Relaxed structures from a DFT study of Cd on Ga's site at the intrinsic stacking fault on (111) in GaAs (F-43m)

They can include metastable forms, forms that only their symmetry keeps from distorting, and reference structures, such as a clean host or a free molecule. Many lattices were held, and may come from another functional. Learned potentials proposed many of the starting structures, and made any amorphous part.

A periodic cell with the fault and a point defect at one site (96 As, 1 Cd and 95 Ga atoms, charge -1), relaxed in r2SCAN:
192
Lattice="12.0318 -6.9465 0 0 13.8931 0 0 0 26.2312" pbc="T T T"
As 6.015 -3.472 2.433
As 10.034 -3.48 2.429
As 4.004 -0.002 2.429
As 8.023 0 2.437
As 2.001 3.466 2.429
As 6.02 3.474 2.433
As 10.031 3.481 2.43
As 0.002 6.943 2.433
As 4.012 6.946 2.437
As 8.031 6.945 2.429
As 2.004 10.428 2.429
As 0.001 0 2.565
Ga 8.026 -4.633 3.243
Ga 6.01 -1.153 3.246
Ga 10.029 -1.167 3.246
Ga 4.01 2.314 3.243
Ga 8.031 2.32 3.246
Ga 2.007 5.779 3.246
Ga 6.026 5.793 3.246
Ga 0.002 9.265 3.243
Ga 4.005 9.266 3.246
Ga 1.999 -1.153 3.288
Ga 0.002 2.307 3.288
Ga 10.036 5.793 3.288
As 8.023 -4.631 5.707
As 2.025 -1.168 5.743
As 6.017 -1.16 5.71
As 10.029 -1.156 5.71
As 0.001 2.337 5.743
As 4.01 2.315 5.707
As 8.02 2.316 5.71
As 2.004 5.791 5.71
As 6.016 5.787 5.71
As 10.009 5.779 5.743
As 0.001 9.264 5.707
As 4.014 9.263 5.71
Ga 10.028 -5.789 6.532
Ga 4.023 -2.322 6.548
Ga 8.024 -2.315 6.524
Ga 2.006 1.158 6.532
Ga 6.015 1.157 6.524
Ga 10.027 1.16 6.525
Ga 0.001 4.644 6.548
Ga 4.009 4.631 6.525
Ga 8.011 4.625 6.548
Ga 2.007 8.107 6.524
Ga 6.018 8.103 6.524
Ga 0.001 11.579 6.532
As 10.024 -5.787 8.99
As 4.018 -2.319 9
As 8.021 -2.315 8.984
As 2.006 1.16 8.99
As 6.015 1.159 8.984
As 10.026 1.16 8.984
As -0.001 4.641 9.001
As 4.009 4.632 8.984
As 8.013 4.628 9.001
As 2.004 8.106 8.984
As 6.016 8.105 8.984
As -0.001 11.577 8.99
Ga 6.021 -3.475 9.817
Ga 10.025 -3.471 9.811
Ga 0 0.001 9.809
Ga 4.012 0.001 9.811
Ga 8.021 0.001 9.808
Ga 2.005 3.476 9.812
Ga 6.009 3.471 9.818
Ga 10.025 3.474 9.812
Ga 4.01 6.948 9.808
Ga 8.019 6.948 9.811
Ga 0 6.955 9.817
Ga 2.006 10.42 9.811
As 12.03 -6.945 12.278
As 6.017 -3.473 12.283
As 10.023 -3.472 12.279
As 4.009 0.002 12.279
As 8.019 0.002 12.277
As 12.03 0.005 12.284
As 2.004 3.475 12.279
As 6.011 3.473 12.284
As 10.025 3.474 12.279
As 4.008 6.948 12.277
As 8.019 6.949 12.279
As 2.003 10.421 12.279
Ga 10.025 -5.788 13.106
Ga 4.008 -2.314 13.102
Ga 8.02 -2.313 13.108
Ga 12.029 -2.315 13.102
Ga 2.002 1.159 13.106
Ga 6.014 1.157 13.109
Ga 10.022 1.16 13.109
Ga 4.007 4.634 13.109
Ga 8.019 4.632 13.102
Ga 12.029 4.633 13.106
Ga 2.005 8.106 13.109
Ga 6.013 8.104 13.108
As 10.025 -5.788 15.571
As 4.005 -2.312 15.565
As 8.02 -2.313 15.573
As 12.03 -2.318 15.565
As 2.003 1.159 15.572
As 6.015 1.159 15.573
As 10.024 1.159 15.574
As 4.009 4.633 15.573
As 8.023 4.635 15.565
As 12.03 4.633 15.572
As 2.004 8.106 15.573
As 6.014 8.105 15.573
Ga 12.03 -6.945 16.399
Ga 6.009 -3.468 16.387
Ga 10.026 -3.472 16.395
Ga 4.008 0.001 16.395
Ga 8.02 0.002 16.398
Ga 12.03 -0.004 16.388
Ga 2.003 3.475 16.395
Ga 6.02 3.478 16.388
Ga 10.025 3.476 16.395
Ga 4.009 6.948 16.398
Ga 8.021 6.948 16.395
Ga 2.004 10.423 16.395
As 6.004 -3.466 18.835
As 10.026 -3.476 18.844
As 4.007 0.002 18.844
As 8.02 0.001 18.85
As 2.004 3.471 18.844
As 6.027 3.481 18.835
As 10.028 3.476 18.845
As -0.001 6.934 18.835
As 4.01 6.947 18.85
As 8.023 6.949 18.844
As 2.002 10.422 18.844
As -0.001 0.001 18.85
Ga 8.007 -4.622 19.648
Ga 4.024 2.325 19.649
Ga 0 9.247 19.649
Ga 2.004 -1.156 19.679
Ga 6.011 -1.154 19.668
Ga 10.025 -1.162 19.668
Ga 0 2.315 19.679
Ga 8.026 2.319 19.668
Ga 2.005 5.785 19.668
Ga 6.02 5.793 19.668
Ga 10.027 5.791 19.679
Ga 4.005 9.265 19.668
As 8.001 -4.619 22.089
As 1.998 -1.153 22.129
As 6.01 -1.153 22.12
As 10.026 -1.165 22.12
As 0.001 2.307 22.128
As 4.031 2.327 22.089
As 8.029 2.319 22.12
As 2.007 5.781 22.12
As 6.023 5.793 22.12
As 10.035 5.793 22.128
As 0.001 9.239 22.089
As 4.004 9.265 22.12
Ga 9.994 -5.77 22.936
Ga 4.003 -2.31 22.946
Ga 8.013 -2.314 22.937
Ga 10.031 1.15 22.937
Ga 2.038 1.177 22.937
Ga 6.022 1.165 22.937
Ga 0.001 4.621 22.946
Ga 4.02 4.632 22.937
Ga 8.031 4.636 22.946
Ga 2.002 8.097 22.937
Ga 6.011 8.111 22.937
Ga 0.001 11.54 22.937
As 9.929 -5.732 25.351
As 3.997 -2.307 25.399
As 7.999 -2.297 25.392
As 10.024 1.127 25.392
As 2.102 1.213 25.353
As 6.046 1.167 25.393
As 0.002 4.613 25.399
As 4.036 4.649 25.392
As 8.038 4.639 25.4
As 2.012 8.074 25.392
As 5.989 8.115 25.392
As 0.001 11.466 25.353
Cd 12.03 -6.945 26.217
Ga 6.002 -3.465 26.202
Ga 9.995 -3.469 26.192
Ga 4.031 0.027 26.191
Ga 8.023 0 26.207
Ga 10.041 3.442 26.192
Ga 2.04 3.477 26.192
Ga 6.033 3.481 26.202
Ga 0.002 6.929 26.202
Ga 4.012 6.946 26.207
Ga 8.002 6.973 26.191
Ga 1.993 10.389 26.191
